Relaxed structures from a DFT study of Ag on Se's site in free-standing monolayer 2H-MoSe2

They can include metastable forms and reference structures, such as a clean host or a free molecule. Learned potentials proposed many of the starting structures, and made any amorphous part.

A slab (AgMo36Se71, net moment 1 μB), relaxed in rev-vdW-DF2:
108
Lattice="19.8217 0 0 -9.9108 17.1661 0 0 0 19" pbc="T T F"
Se -0.003 1.922 7.644
Se 3.329 1.91 7.642
Se 16.486 1.909 7.636
Se 6.617 1.908 7.7
Se 9.91 1.908 7.71
Se 13.202 1.908 7.698
Se -1.665 4.775 7.655
Se 1.662 4.762 7.667
Se 4.96 4.77 7.705
Se 8.26 4.772 7.714
Se 11.557 4.772 7.712
Se 14.857 4.773 7.699
Se -3.31 7.631 7.705
Se 0.001 7.622 7.704
Se 3.309 7.626 7.71
Se 6.609 7.633 7.721
Se 9.909 7.635 7.723
Se 13.209 7.635 7.717
Se -4.96 10.492 7.719
Se -1.653 10.486 7.712
Se 1.655 10.485 7.714
Se 4.961 10.491 7.723
Se 8.261 10.496 7.725
Se 11.559 10.496 7.723
Se -3.303 13.346 7.71
Se 0.001 13.346 7.712
Se 3.306 13.346 7.712
Se -6.614 13.354 7.713
Se 6.617 13.356 7.715
Se 9.911 13.359 7.718
Se -8.273 16.214 7.67
Se -4.95 16.207 7.697
Se -1.648 16.209 7.705
Se 1.65 16.208 7.705
Se 4.953 16.208 7.698
Se 8.279 16.219 7.677
Mo 3.289 0.018 9.343
Mo 16.534 0.023 9.344
Mo 0.017 0.051 9.322
Mo 1.683 2.813 9.291
Mo 18.129 2.837 9.277
Mo -0.004 5.688 9.349
Mo 6.609 0.002 9.372
Mo 13.215 0.003 9.371
Mo 4.951 2.85 9.364
Mo 8.258 2.861 9.383
Mo 11.562 2.861 9.381
Mo 14.868 2.854 9.358
Mo 3.298 5.708 9.369
Mo 6.608 5.72 9.386
Mo 9.91 5.723 9.39
Mo 13.211 5.722 9.382
Mo 16.521 5.713 9.362
Mo -4.955 8.581 9.388
Mo -1.653 8.573 9.378
Mo 1.652 8.572 9.381
Mo 4.953 8.579 9.392
Mo 8.258 8.587 9.397
Mo 11.562 8.588 9.395
Mo -3.303 11.443 9.386
Mo 0 11.437 9.385
Mo 3.304 11.442 9.389
Mo -6.611 11.452 9.392
Mo 6.611 11.453 9.395
Mo 9.911 11.455 9.396
Mo -8.262 14.329 9.381
Mo -4.957 14.307 9.378
Mo -1.652 14.304 9.381
Mo 1.654 14.304 9.382
Mo 4.96 14.308 9.38
Mo 8.266 14.33 9.382
Mo 0 17.164 9.38
Se 3.27 1.893 11.032
Se 6.597 1.905 11.047
Se 13.225 1.907 11.044
Se 16.553 1.905 11.025
Se -1.635 4.7 11.007
Se 1.626 4.692 11.007
Se 4.947 4.756 11.044
Se 14.873 4.759 11.038
Se -3.297 7.61 11.05
Se -0.001 7.594 11.036
Se -4.972 16.225 11.03
Se -1.655 16.213 11.05
Se 1.657 16.215 11.05
Se 4.975 16.229 11.031
Se -8.273 16.28 11.03
Se 8.287 16.287 11.022
Se 9.911 1.905 11.053
Se 8.257 4.764 11.06
Se 11.565 4.765 11.058
Se 3.294 7.608 11.054
Se 6.604 7.625 11.064
Se 9.911 7.63 11.066
Se 13.217 7.626 11.061
Se -4.955 10.491 11.06
Se -1.651 10.479 11.055
Se 1.65 10.479 11.057
Se 4.955 10.491 11.063
Se 8.259 10.498 11.069
Se 11.563 10.498 11.068
Se 0 13.349 11.053
Se -6.612 13.371 11.056
Se -3.306 13.354 11.054
Se 3.307 13.356 11.056
Se 6.615 13.374 11.058
Se 9.912 13.375 11.059
Ag -0.011 1.944 11.364

A slab (AgMo36Se71, charge -1, net moment 2 μB), relaxed in rev-vdW-DF2:
108
Lattice="19.8217 0 0 -9.9108 17.1661 0 0 0 19" pbc="T T F"
Se 0.001 1.907 7.679
Se 3.323 1.904 7.666
Se 6.613 1.907 7.714
Se 9.911 1.907 7.725
Se 13.209 1.906 7.713
Se 16.5 1.904 7.666
Se -1.658 4.786 7.666
Se 1.657 4.786 7.666
Se 4.956 4.769 7.715
Se 8.259 4.768 7.726
Se 11.562 4.768 7.726
Se 14.866 4.769 7.715
Se -3.306 7.635 7.714
Se 0 7.638 7.708
Se 3.306 7.635 7.713
Se 6.607 7.63 7.726
Se 9.911 7.63 7.73
Se 13.215 7.63 7.726
Se -4.955 10.49 7.725
Se -1.652 10.495 7.717
Se 1.652 10.495 7.717
Se 4.956 10.491 7.724
Se 8.259 10.49 7.726
Se 11.564 10.49 7.726
Se -6.604 13.347 7.714
Se -3.3 13.349 7.718
Se 3.3 13.349 7.717
Se 6.604 13.347 7.713
Se 0 13.351 7.72
Se 9.912 13.351 7.715
Se -8.246 16.199 7.667
Se -4.948 16.208 7.708
Se -1.648 16.21 7.717
Se 1.648 16.21 7.717
Se 4.949 16.208 7.708
Se 8.246 16.197 7.665
Mo 1.674 2.873 9.302
Mo 18.15 2.873 9.302
Mo 9.908 17.141 9.302
Mo 3.296 0.007 9.36
Mo 6.61 -0.002 9.385
Mo 16.527 0.004 9.359
Mo 4.949 2.852 9.374
Mo 8.256 2.858 9.395
Mo 11.566 2.858 9.395
Mo 14.874 2.851 9.373
Mo -3.292 5.721 9.374
Mo -0.001 5.712 9.36
Mo 3.292 5.721 9.374
Mo 6.604 5.72 9.393
Mo 9.911 5.72 9.399
Mo 13.217 5.72 9.393
Mo -4.952 8.581 9.395
Mo -1.652 8.586 9.385
Mo 1.651 8.587 9.385
Mo 4.952 8.582 9.395
Mo 8.257 8.584 9.4
Mo 11.565 8.584 9.4
Mo -6.606 11.448 9.396
Mo -3.301 11.445 9.393
Mo 0 11.444 9.391
Mo 3.301 11.446 9.393
Mo 6.607 11.448 9.395
Mo 9.911 11.448 9.393
Mo -8.254 14.316 9.375
Mo -4.952 14.304 9.386
Mo -1.651 14.305 9.391
Mo 1.652 14.305 9.391
Mo 4.953 14.304 9.384
Mo 8.255 14.316 9.374
Mo 0 17.163 9.393
Mo 3.301 17.164 9.384
Se 3.252 1.905 11.033
Se 16.571 1.904 11.032
Se -1.623 4.724 11.032
Se 1.622 4.725 11.032
Se 4.938 4.759 11.048
Se 14.884 4.758 11.048
Se 0 7.613 11.043
Se 9.911 13.372 11.049
Se -4.969 16.221 11.043
Se 4.97 16.22 11.042
Se -8.283 16.261 11.031
Se 8.282 16.259 11.032
Se 6.591 1.904 11.058
Se 9.911 1.905 11.065
Se 13.231 1.904 11.058
Se 8.253 4.765 11.067
Se 11.569 4.765 11.067
Se -3.292 7.617 11.058
Se 3.292 7.618 11.058
Se 6.601 7.626 11.067
Se 9.911 7.629 11.07
Se 13.22 7.626 11.068
Se -4.953 10.491 11.066
Se -1.65 10.487 11.063
Se 1.651 10.487 11.063
Se 4.953 10.492 11.065
Se 8.259 10.497 11.068
Se 11.563 10.497 11.068
Se -6.612 13.367 11.059
Se -3.305 13.354 11.063
Se 0 13.351 11.062
Se 3.306 13.355 11.062
Se 6.612 13.367 11.058
Se -1.655 16.213 11.063
Se 1.656 16.213 11.062
Ag 0.002 1.907 11.335

A slab (AgMo36Se71, charge -2, net moment 1 μB), relaxed in rev-vdW-DF2:
108
Lattice="19.8217 0 0 -9.9108 17.1661 0 0 0 19" pbc="T T F"
Se 0.006 1.916 7.716
Se 3.35 1.9 7.683
Se 6.624 1.905 7.734
Se 9.913 1.905 7.746
Se 13.203 1.901 7.736
Se 16.473 1.888 7.677
Se -1.645 4.767 7.711
Se 1.665 4.795 7.693
Se 4.967 4.774 7.733
Se 8.267 4.77 7.749
Se 14.87 4.764 7.741
Se -3.301 7.625 7.742
Se 0.001 7.635 7.729
Se 3.309 7.638 7.736
Se -1.654 10.49 7.744
Se 1.65 10.492 7.74
Se 4.956 10.494 7.748
Se -3.301 13.346 7.742
Se -0.005 13.345 7.741
Se 3.292 13.343 7.737
Se -6.608 13.359 7.743
Se 6.6 13.353 7.739
Se 9.91 13.367 7.746
Se -8.25 16.223 7.708
Se -4.941 16.205 7.725
Se -1.647 16.205 7.738
Se 1.64 16.203 7.735
Se 4.927 16.197 7.719
Se 8.227 16.2 7.686
Se 11.567 4.768 7.751
Se 6.612 7.637 7.75
Se 9.916 7.635 7.757
Se 13.218 7.631 7.756
Se -4.956 10.491 7.753
Se 8.262 10.5 7.754
Se 11.564 10.499 7.757
Mo 18.104 2.814 9.326
Mo 1.724 2.875 9.312
Mo 9.863 17.153 9.333
Mo 3.328 0.018 9.385
Mo 14.866 2.839 9.398
Mo 4.966 2.851 9.392
Mo 8.264 2.858 9.416
Mo 11.563 2.856 9.418
Mo -3.29 5.712 9.4
Mo 0.018 5.724 9.39
Mo 3.303 5.728 9.393
Mo 6.613 5.724 9.413
Mo 9.916 5.722 9.424
Mo 13.221 5.716 9.418
Mo -4.947 8.581 9.423
Mo -1.646 8.583 9.411
Mo 1.649 8.586 9.408
Mo 4.954 8.587 9.418
Mo 8.261 8.591 9.425
Mo 11.568 8.589 9.428
Mo -3.301 11.444 9.419
Mo -0.002 11.441 9.414
Mo 3.298 11.444 9.415
Mo -6.605 11.455 9.423
Mo 6.604 11.452 9.42
Mo 9.91 11.461 9.421
Mo -8.257 14.33 9.403
Mo -4.946 14.309 9.41
Mo -1.652 14.301 9.413
Mo 1.645 14.299 9.411
Mo 4.937 14.302 9.405
Mo 8.245 14.326 9.402
Mo -3.296 17.159 9.405
Mo -0.001 17.159 9.414
Mo 3.289 17.153 9.404
Mo 6.579 17.163 9.378
Se -1.615 4.692 11.038
Se 1.64 4.717 11.05
Se -8.289 16.291 11.044
Se 3.271 1.909 11.061
Se 6.601 1.9 11.08
Se 9.912 1.901 11.087
Se 13.223 1.893 11.08
Se 16.547 1.876 11.075
Se 14.888 4.748 11.071
Se 4.947 4.76 11.064
Se 8.258 4.766 11.088
Se 11.571 4.762 11.091
Se -3.285 7.61 11.084
Se 0.004 7.614 11.073
Se 3.294 7.62 11.081
Se 6.604 7.629 11.089
Se 9.914 7.632 11.095
Se 13.224 7.624 11.092
Se -4.952 10.492 11.092
Se -1.65 10.484 11.088
Se 1.65 10.484 11.086
Se 4.952 10.494 11.089
Se 8.259 10.505 11.093
Se 11.563 10.505 11.094
Se -0.003 13.347 11.085
Se -6.611 13.379 11.084
Se -3.304 13.353 11.088
Se 3.297 13.35 11.086
Se 6.603 13.373 11.081
Se 9.907 13.39 11.075
Se -4.958 16.22 11.071
Se -1.654 16.21 11.085
Se 1.648 16.206 11.085
Se 4.949 16.211 11.067
Se 8.251 16.272 11.068
Ag 0.019 1.932 11.323
